Relaxed structures: Ti5Al2N3

One point defect at a time was put into Ti5Al2N3: Ti vacancy (site 1 of 3); Al-on-Ti antisite (site 2 of 3). The perfect cell has 40 atoms. Its lattice was held, and the atoms relaxed.

Ti5Al2N3 (R-3m), relaxed in r2SCAN:
{"group": "R-3m", "cell": {"a": 2.978, "c": 48.197}, "sites": [["Al", "6c", 0, 0, 0.0959], ["N", "3b", 0, 0, 0.5], ["N", "6c", 0, 0, 0.3591], ["Ti", "3a", 0, 0, 0], ["Ti", "6c", 0, 0, 0.1909], ["Ti", "6c", 0, 0, 0.2836]]}

Ti5Al2N3 (R-3m), relaxed in PBEsol:
{"group": "R-3m", "cell": {"a": 2.966, "c": 47.838}, "sites": [["Al", "6c", 0, 0, 0.0958], ["N", "3b", 0, 0, 0.5], ["N", "6c", 0, 0, 0.3593], ["Ti", "3a", 0, 0, 0], ["Ti", "6c", 0, 0, 0.1907], ["Ti", "6c", 0, 0, 0.284]]}

Ti5Al2N3 (R-3m), relaxed in r2SCAN+rVV10:
{"group": "R-3m", "cell": {"a": 2.972, "c": 48.125}, "sites": [["Al", "6c", 0, 0, 0.0959], ["N", "3b", 0, 0, 0.5], ["N", "6c", 0, 0, 0.3591], ["Ti", "3a", 0, 0, 0], ["Ti", "6c", 0, 0, 0.1909], ["Ti", "6c", 0, 0, 0.2836]]}

A neutral Ti vacancy (site 1 of 3) in Ti5Al2N3 (R-3m), 40-atom cell, relaxed in r2SCAN:
{"group": "R-3m", "cell": {"a": 5.955, "c": 48.197}, "sites": [["Al", "6c", 0, 0, 0.0952], ["Al", "18h", 0.0043, 0.5021, 0.0956], ["N", "3b", 0, 0, 0.5], ["N", "6c", 0, 0, 0.3587], ["N", "9d", 0, 0.5, 0.5], ["N", "18h", 0.0117, 0.5058, 0.36], ["Ti", "6c", 0, 0, 0.1912], ["Ti", "6c", 0, 0, 0.2829], ["Ti", "9e", 0, 0.5, 0], ["Ti", "18h", 0.0004, 0.5002, 0.8092], ["Ti", "18h", 0.0067, 0.5034, 0.7144]]}

A neutral Ti vacancy (site 1 of 3) in Ti5Al2N3 (R-3m), 40-atom cell, relaxed in PBEsol:
{"group": "R-3m", "cell": {"a": 5.932, "c": 47.838}, "sites": [["Al", "6c", 0, 0, 0.0952], ["Al", "18h", 0.0038, 0.5019, 0.0955], ["N", "3b", 0, 0, 0.5], ["N", "6c", 0, 0, 0.3587], ["N", "9d", 0, 0.5, 0.5], ["N", "18h", 0.0096, 0.5048, 0.3598], ["Ti", "6c", 0, 0, 0.191], ["Ti", "6c", 0, 0, 0.2833], ["Ti", "9e", 0, 0.5, 0], ["Ti", "18h", 0.0003, 0.5002, 0.8093], ["Ti", "18h", 0.0062, 0.5031, 0.7142]]}

A neutral Ti vacancy (site 1 of 3) in Ti5Al2N3 (R-3m), 40-atom cell, relaxed in r2SCAN+rVV10:
{"group": "R-3m", "cell": {"a": 5.943, "c": 48.125}, "sites": [["Al", "6c", 0, 0, 0.0952], ["Al", "18h", 0.0042, 0.5021, 0.0956], ["N", "3b", 0, 0, 0.5], ["N", "6c", 0, 0, 0.3587], ["N", "9d", 0, 0.5, 0.5], ["N", "18h", 0.0113, 0.5056, 0.3599], ["Ti", "6c", 0, 0, 0.1913], ["Ti", "6c", 0, 0, 0.2829], ["Ti", "9e", 0, 0.5, 0], ["Ti", "18h", 0.0004, 0.5002, 0.8091], ["Ti", "18h", 0.0066, 0.5033, 0.7144]]}

A neutral Al-on-Ti antisite (site 2 of 3) in Ti5Al2N3 (R-3m), 40-atom cell, relaxed in r2SCAN:
{"group": "R3m", "cell": {"a": 5.955, "c": 48.197}, "sites": [["Al", "3a", 0, 0, 0.309], ["Al", "3a", 0, 0, 0.404], ["Al", "3a", 0, 0, 0.5963], ["Al", "9b", 0.0005, 0.5002, 0.404], ["Al", "9b", 0.1677, 0.3353, 0.9291], ["N", "3a", 0, 0, 0.1409], ["N", "3a", 0, 0, 0.8592], ["N", "3a", 0, 0, 0.9999], ["N", "9b", 0.0001, 0.5001, 0.1409], ["N", "9b", 0.0056, 0.5028, 0.9994], ["N", "9b", 0.1667, 0.3333, 0.1926], ["Ti", "3a", 0, 0, 0.2164], ["Ti", "3a", 0, 0, 0.5002], ["Ti", "3a", 0, 0, 0.6906], ["Ti", "3a", 0, 0, 0.7836], ["Ti", "9b", 0.0005, 0.5003, 0.2166], ["Ti", "9b", 0.0017, 0.5009, 0.6908], ["Ti", "9b", 0.1667, 0.3334, 0.6428], ["Ti", "9b", 0.1668, 0.3335, 0.1169], ["Ti", "9b", 0.1668, 0.3336, 0.8333]]}

A neutral Al-on-Ti antisite (site 2 of 3) in Ti5Al2N3 (R-3m), 40-atom cell, relaxed in PBEsol:
{"group": "R3m", "cell": {"a": 5.932, "c": 47.838}, "sites": [["Al", "3a", 0, 0, 0.3088], ["Al", "3a", 0, 0, 0.4041], ["Al", "3a", 0, 0, 0.5962], ["Al", "9b", 0.0006, 0.5003, 0.4041], ["Al", "9b", 0.167, 0.334, 0.929], ["N", "3a", 0, 0, 0.1408], ["N", "3a", 0, 0, 0.8593], ["N", "3a", 0, 0, 0], ["N", "9b", 0, 0.5, 0.8594], ["N", "9b", 0.0001, 0.5001, 0.1408], ["N", "9b", 0.0048, 0.5024, 0.9996], ["Ti", "3a", 0, 0, 0.2161], ["Ti", "3a", 0, 0, 0.5001], ["Ti", "3a", 0, 0, 0.6905], ["Ti", "3a", 0, 0, 0.784], ["Ti", "9b", 0.0006, 0.5003, 0.2162], ["Ti", "9b", 0.0015, 0.5007, 0.6907], ["Ti", "9b", 0.1667, 0.3335, 0.643], ["Ti", "9b", 0.1668, 0.3335, 0.8333], ["Ti", "9b", 0.1668, 0.3335, 0.1173]]}

A neutral Al-on-Ti antisite (site 2 of 3) in Ti5Al2N3 (R-3m), 40-atom cell, relaxed in r2SCAN+rVV10:
{"group": "R3m", "cell": {"a": 5.943, "c": 48.125}, "sites": [["Al", "3a", 0, 0, 0.309], ["Al", "3a", 0, 0, 0.404], ["Al", "3a", 0, 0, 0.5963], ["Al", "9b", 0.0005, 0.5002, 0.404], ["Al", "9b", 0.1677, 0.3353, 0.9291], ["N", "3a", 0, 0, 0.1409], ["N", "3a", 0, 0, 0.8591], ["N", "3a", 0, 0, 0.9999], ["N", "9b", 0.0001, 0.5001, 0.1409], ["N", "9b", 0.0056, 0.5028, 0.9995], ["N", "9b", 0.1667, 0.3334, 0.1926], ["Ti", "3a", 0, 0, 0.2165], ["Ti", "3a", 0, 0, 0.5002], ["Ti", "3a", 0, 0, 0.6907], ["Ti", "3a", 0, 0, 0.7836], ["Ti", "9b", 0.0005, 0.5003, 0.2167], ["Ti", "9b", 0.0017, 0.5008, 0.6908], ["Ti", "9b", 0.1667, 0.3334, 0.6428], ["Ti", "9b", 0.1668, 0.3335, 0.1169], ["Ti", "9b", 0.1668, 0.3336, 0.8333]]}
